Relaxed structures: I-42d CuInS2(110) on Fd-3m Ge(110)

1 cell of CuInS2(110) on 2 of Ge(110), with [1-1-1] along [1-1-2]; the film is strained by +2.9% and +1.9% in the plane and −2.1% along its normal. The learned potential PET-MAD placed the film on the substrate, for up to three pairs of terminations. DFT then relaxed up to 6 Å on each side of the interface, with the rest of the substrate held and the rest of the film rigid, and the same atoms of each slab alone.

The interface (12 Cu, 44 Ge, 4 H, 12 In and 24 S atoms), relaxed in r2SCAN+rVV10:
96
Lattice="4.0008 5.658 0 -4.0008 5.658 0 0 0 57.6" pbc="T T F"
H 0.011 1.942 6.658
H -1.999 5.136 6.654
H 2.002 5.136 6.654
H 0.011 7.6 6.658
Ge 0.004 2.852 7.9
Ge -1.997 4.229 7.9
Ge 2.004 4.229 7.9
Ge 0.004 8.509 7.9
Ge 0.004 1.418 9.871
Ge -1.997 5.659 9.871
Ge 2.004 5.659 9.871
Ge 0.004 7.076 9.871
Ge 0.002 2.829 11.873
Ge -1.998 4.246 11.873
Ge 2.003 4.246 11.873
Ge 0.002 8.487 11.873
Ge 0 1.414 13.874
Ge -2 5.658 13.874
Ge 2 5.658 13.874
Ge 0 7.073 13.874
Ge 0 2.829 15.874
Ge -2 4.244 15.874
Ge 2 4.244 15.874
Ge 0 8.487 15.874
Ge 0 1.414 17.875
Ge -2 5.658 17.875
Ge 2 5.658 17.875
Ge 0 7.073 17.875
Ge 0 2.829 19.875
Ge -2 4.244 19.875
Ge 2 4.244 19.875
Ge 0 8.487 19.875
Ge 0 1.414 21.875
Ge -2 5.658 21.875
Ge 2 5.658 21.875
Ge 0 7.073 21.875
Ge 0 2.839 23.851
Ge -2.006 4.242 23.886
Ge 2.004 4.246 23.892
Ge -0.003 8.478 23.879
Ge -0.007 1.399 25.816
Ge -1.984 5.68 25.887
Ge 1.982 5.664 25.908
Ge 0.005 7.118 25.913
Ge 0.004 2.822 27.79
Ge -2.086 4.098 27.785
Ge 2.076 4.129 27.854
Ge -0.01 8.245 28.094
In -0.084 1.141 29.766
S -1.898 5.367 29.809
S 1.894 5.258 29.909
Cu 0.062 6.686 29.856
Cu 1.944 3.814 31.718
S -0.162 8.087 31.701
In -2.043 3.752 31.79
S 0.073 2.431 31.916
S 2.065 5.253 33.553
Cu -0.058 0.952 33.691
In -0.042 6.607 33.701
S -2.163 5.263 33.771
S -0.154 2.438 35.481
Cu -2.043 3.802 35.586
In 1.957 3.793 35.585
S 0.068 8.1 35.693
S -1.931 5.271 37.383
In -0.043 0.963 37.49
Cu -0.043 6.632 37.489
S 1.847 5.267 37.595
S -0.154 8.096 39.287
In -2.044 3.793 39.392
Cu 1.958 3.802 39.393
S 0.068 2.442 39.5
S 2.069 5.271 41.19
Cu -0.043 0.974 41.295
In -0.043 6.621 41.297
S -2.154 5.267 41.402
S -0.154 2.438 43.094
Cu -2.043 3.802 43.2
In 1.957 3.793 43.199
S 0.068 8.1 43.306
S -1.931 5.271 44.996
In -0.043 0.963 45.104
Cu -0.043 6.632 45.102
S 1.847 5.267 45.209
S -0.147 8.096 46.888
In -2.059 3.814 47.019
Cu 1.975 3.799 47.043
S 0.059 2.463 47.1
S 2.145 5.339 48.787
In 0.013 6.595 48.901
Cu -0.015 1.178 49.044
S -2.164 5.344 48.997
In 1.828 3.374 50.244
Cu -2.02 3.464 50.23
S 0.034 8.115 50.849
S -0.219 2.391 50.963

The strained slab of I-42d CuInS2(110) alone (12 Cu, 12 In and 24 S atoms), relaxed in r2SCAN+rVV10:
48
Lattice="4.0008 5.658 0 -4.0008 5.658 0 0 0 34.56" pbc="T T F"
S 1.758 5.222 6.669
S -1.966 5.284 6.761
In -0.177 0.538 7.357
Cu -0.037 6.302 7.375
Cu 2.005 3.976 8.56
S -0.159 8.167 8.628
In -1.989 3.769 8.717
S 0.143 2.501 8.824
S 2.066 5.288 10.517
Cu -0.027 0.984 10.584
In -0.056 6.634 10.613
S -2.151 5.262 10.733
S -0.153 2.436 12.416
Cu -2.042 3.8 12.522
In 1.958 3.791 12.521
S 0.07 8.097 12.629
S -1.93 5.268 14.319
In -0.042 0.961 14.426
Cu -0.041 6.63 14.425
S 1.848 5.265 14.531
S -0.153 8.094 16.223
In -2.043 3.791 16.328
Cu 1.959 3.8 16.329
S 0.07 2.439 16.436
S 2.071 5.268 18.125
Cu -0.041 0.972 18.231
In -0.042 6.619 18.233
S -2.153 5.265 18.338
S -0.153 2.436 20.03
Cu -2.042 3.8 20.136
In 1.958 3.791 20.134
S 0.07 8.097 20.242
S -1.93 5.268 21.932
In -0.042 0.961 22.04
Cu -0.041 6.63 22.038
S 1.848 5.265 22.145
S -0.146 8.094 23.824
S 0.061 2.46 24.036
In -2.058 3.812 23.954
Cu 1.976 3.796 23.979
S 2.146 5.337 25.723
In 0.014 6.593 25.837
S -2.163 5.342 25.933
Cu -0.014 1.176 25.98
In 1.829 3.372 27.18
Cu -2.019 3.462 27.166
S 0.035 8.113 27.785
S -0.217 2.389 27.899
